Relaxed structures from a DFT study of Al on Cu's site at the coherent twin boundary on (111) in Cu (Fm-3m)

They can include metastable forms and reference structures, such as a clean host or a free molecule. Learned potentials proposed many of the starting structures, and made any amorphous part.

A guest at one site (AlCu191), relaxed in r2SCAN:
192
Lattice="7.5852 -4.3793 0 0 8.7586 0 0 0 33.0426" pbc="T T T"
Cu 5.058 -2.92 2.067
Cu 1.272 -0.734 2.078
Cu 3.797 -0.734 2.065
Cu 6.322 -0.724 2.065
Cu 0 1.469 2.078
Cu 2.527 1.459 2.067
Cu 5.051 1.458 2.065
Cu 3.788 3.646 2.065
Cu 6.313 3.645 2.078
Cu 1.263 3.655 2.065
Cu 0 5.84 2.067
Cu 2.534 5.837 2.065
Cu 6.322 -3.65 4.139
Cu 2.533 -1.462 4.135
Cu 5.06 -1.46 4.13
Cu 1.263 0.729 4.139
Cu 3.791 0.727 4.13
Cu 6.32 0.733 4.13
Cu 0 2.925 4.135
Cu 2.525 2.919 4.13
Cu 5.052 2.917 4.135
Cu 1.265 5.112 4.13
Cu 3.795 5.107 4.13
Cu 0 7.3 4.139
Cu 3.795 -2.191 6.194
Cu 6.322 -2.189 6.196
Cu 0 0 6.201
Cu 2.529 -0.001 6.196
Cu 5.057 0 6.193
Cu 1.264 2.19 6.196
Cu 3.79 2.188 6.194
Cu 6.32 2.19 6.196
Cu 0 4.382 6.194
Cu 2.528 4.379 6.193
Cu 5.056 4.378 6.196
Cu 1.265 6.569 6.196
Cu 5.057 -2.92 8.263
Cu 1.265 -0.73 8.264
Cu 3.793 -0.731 8.261
Cu 6.321 -0.729 8.261
Cu 0 1.461 8.264
Cu 2.528 1.459 8.263
Cu 5.056 1.46 8.261
Cu 3.792 3.649 8.261
Cu 6.32 3.649 8.264
Cu 1.264 3.65 8.261
Cu 0 5.84 8.263
Cu 2.529 5.839 8.261
Cu 3.793 -2.19 10.33
Cu 6.321 -2.189 10.33
Cu 0 0 10.33
Cu 2.529 0 10.33
Cu 5.057 0 10.329
Cu 1.264 2.19 10.33
Cu 3.792 2.19 10.33
Cu 6.321 2.189 10.33
Cu 0 4.379 10.33
Cu 2.528 4.379 10.329
Cu 5.056 4.379 10.33
Cu 1.265 6.569 10.33
Cu 6.321 -3.649 12.391
Cu 2.528 -1.46 12.391
Cu 5.057 -1.46 12.391
Cu 1.264 0.73 12.391
Cu 3.793 0.73 12.391
Cu 6.321 0.73 12.391
Cu 0 2.92 12.391
Cu 2.529 2.92 12.391
Cu 5.057 2.92 12.391
Cu 1.264 5.109 12.391
Cu 3.792 5.109 12.391
Cu 0 7.299 12.391
Cu 5.057 -2.919 14.453
Cu 1.264 -0.73 14.453
Cu 3.792 -0.73 14.454
Cu 6.321 -0.73 14.454
Cu 0 1.46 14.453
Cu 2.528 1.46 14.453
Cu 5.057 1.46 14.454
Cu 1.264 3.649 14.454
Cu 3.793 3.649 14.454
Cu 6.321 3.649 14.453
Cu 0 5.839 14.453
Cu 2.528 5.839 14.454
Cu 3.793 -2.19 16.516
Cu 6.321 -2.19 16.516
Cu 0 0 16.516
Cu 2.528 0 16.516
Cu 5.057 0 16.516
Cu 1.264 2.189 16.516
Cu 3.793 2.19 16.516
Cu 6.321 2.19 16.516
Cu 0 4.379 16.516
Cu 2.528 4.379 16.516
Cu 5.057 4.379 16.516
Cu 1.264 6.569 16.516
Cu 6.321 -3.649 18.578
Cu 2.528 -1.46 18.578
Cu 5.057 -1.46 18.578
Cu 1.264 0.73 18.578
Cu 3.792 0.73 18.578
Cu 6.321 0.73 18.578
Cu 0 2.92 18.578
Cu 2.528 2.919 18.578
Cu 5.057 2.919 18.578
Cu 1.264 5.109 18.578
Cu 3.793 5.109 18.578
Cu 0 7.299 18.578
Cu 5.057 -2.92 20.64
Cu 1.264 -0.73 20.64
Cu 3.793 -0.73 20.64
Cu 6.321 -0.73 20.64
Cu 0 1.46 20.64
Cu 2.528 1.46 20.64
Cu 5.057 1.46 20.64
Cu 1.264 3.65 20.64
Cu 3.792 3.649 20.64
Cu 6.321 3.649 20.64
Cu 0 5.839 20.64
Cu 2.529 5.839 20.64
Cu 3.792 -2.19 22.702
Cu 6.321 -2.189 22.702
Cu 0 0 22.701
Cu 2.529 0 22.702
Cu 5.057 0 22.702
Cu 1.265 2.19 22.702
Cu 3.793 2.19 22.702
Cu 6.321 2.189 22.702
Cu 0 4.379 22.702
Cu 2.528 4.379 22.702
Cu 5.056 4.379 22.702
Cu 1.264 6.568 22.702
Cu 6.32 -3.649 24.767
Cu 2.528 -1.459 24.768
Cu 5.056 -1.46 24.77
Cu 1.265 0.73 24.767
Cu 3.793 0.731 24.77
Cu 6.321 0.729 24.77
Cu 0 2.919 24.768
Cu 2.529 2.92 24.77
Cu 5.057 2.92 24.768
Cu 1.264 5.108 24.77
Cu 3.792 5.11 24.77
Cu 0 7.298 24.767
Cu 3.79 -2.188 26.837
Cu 6.32 -2.19 26.835
Cu 0 0 26.83
Cu 2.529 0.001 26.835
Cu 5.057 0 26.839
Cu 1.265 2.189 26.835
Cu 3.795 2.191 26.837
Cu 6.322 2.189 26.835
Cu 0 4.376 26.837
Cu 2.528 4.379 26.839
Cu 5.056 4.38 26.835
Cu 1.264 6.568 26.835
Cu 5.052 -2.917 28.896
Cu 1.263 -0.729 28.893
Cu 3.791 -0.727 28.902
Cu 6.32 -0.733 28.902
Cu 0 1.459 28.893
Cu 2.533 1.462 28.896
Cu 5.06 1.46 28.902
Cu 1.265 3.646 28.902
Cu 6.322 3.65 28.893
Cu 3.795 3.652 28.902
Cu 0 5.834 28.896
Cu 2.525 5.839 28.902
Cu 6.313 -3.645 30.954
Cu 2.527 -1.459 30.964
Cu 5.051 -1.458 30.967
Cu 1.272 0.734 30.954
Cu 3.797 0.734 30.967
Cu 6.322 0.724 30.967
Cu 0 2.918 30.964
Cu 2.534 2.921 30.967
Cu 5.058 2.92 30.964
Cu 1.263 5.104 30.967
Cu 3.788 5.113 30.967
Cu 0 7.29 30.954
Cu 3.793 -2.19 33.037
Cu 6.315 -2.179 33.037
Al 0 0 33.037
Cu 2.541 0 33.037
Cu 5.057 0 33.037
Cu 1.271 2.201 33.037
Cu 3.793 2.19 33.037
Cu 6.315 2.179 33.037
Cu 0 4.379 33.037
Cu 2.528 4.379 33.037
Cu 5.044 4.379 33.037
Cu 1.271 6.558 33.037
